Relaxed crystal structures

Zr2TaSi (P42/n), relaxed in r2SCAN:
{"group": "P4_2/n", "origin": 2, "cell": {"a": 10.714, "c": 5.351}, "sites": [["Zr", "8g", 0.0356, 0.5664, 0.2464], ["Zr", "8g", 0.1065, 0.2292, 0.0252], ["Ta", "8g", 0.1517, 0.6699, 0.7233], ["Si", "8g", 0.0374, 0.2152, 0.5333]]}

Zr2TiSi (P42/n), relaxed in r2SCAN:
{"group": "P4_2/n", "origin": 2, "cell": {"a": 10.785, "c": 5.369}, "sites": [["Zr", "8g", 0.0361, 0.5719, 0.2472], ["Zr", "8g", 0.1085, 0.225, 0.0248], ["Ti", "8g", 0.1471, 0.6703, 0.7217], ["Si", "8g", 0.0386, 0.2093, 0.5357]]}

HfZr2Ge (P42/n), relaxed in r2SCAN:
{"group": "P4_2/n", "origin": 2, "cell": {"a": 11.06, "c": 5.442}, "sites": [["Zr", "8g", 0.0343, 0.569, 0.2427], ["Hf", "8g", 0.1106, 0.2234, 0.0288], ["Zr", "8g", 0.1435, 0.6663, 0.7187], ["Ge", "8g", 0.0478, 0.2094, 0.536]]}

HfZr2Ge (P42/n), relaxed in PBEsol:
{"group": "P4_2/n", "origin": 2, "cell": {"a": 10.946, "c": 5.378}, "sites": [["Zr", "8g", 0.0341, 0.5686, 0.2438], ["Hf", "8g", 0.1102, 0.2247, 0.0292], ["Zr", "8g", 0.1446, 0.6665, 0.7169], ["Ge", "8g", 0.0469, 0.2101, 0.5358]]}

HfZr2S (P42/n), relaxed in r2SCAN:
{"group": "P4_2/n", "origin": 2, "cell": {"a": 10.658, "c": 5.367}, "sites": [["Zr", "8g", 0.0361, 0.5681, 0.2297], ["Hf", "8g", 0.1119, 0.2239, 0.0308], ["Zr", "8g", 0.1438, 0.6623, 0.702], ["S", "8g", 0.0444, 0.2127, 0.5426]]}

HfZr2P (P42/n), relaxed in r2SCAN:
{"group": "P4_2/n", "origin": 2, "cell": {"a": 10.793, "c": 5.339}, "sites": [["Zr", "8g", 0.0347, 0.5692, 0.2358], ["Hf", "8g", 0.1133, 0.2229, 0.0289], ["Zr", "8g", 0.1427, 0.6643, 0.7131], ["P", "8g", 0.0464, 0.2097, 0.5371]]}

HfZr2Si (P42/n), relaxed in r2SCAN:
{"group": "P4_2/n", "origin": 2, "cell": {"a": 10.94, "c": 5.451}, "sites": [["Hf", "8g", 0.033, 0.5706, 0.2418], ["Zr", "8g", 0.1118, 0.2202, 0.0277], ["Zr", "8g", 0.1399, 0.6685, 0.7195], ["Si", "8g", 0.0444, 0.2057, 0.5379]]}
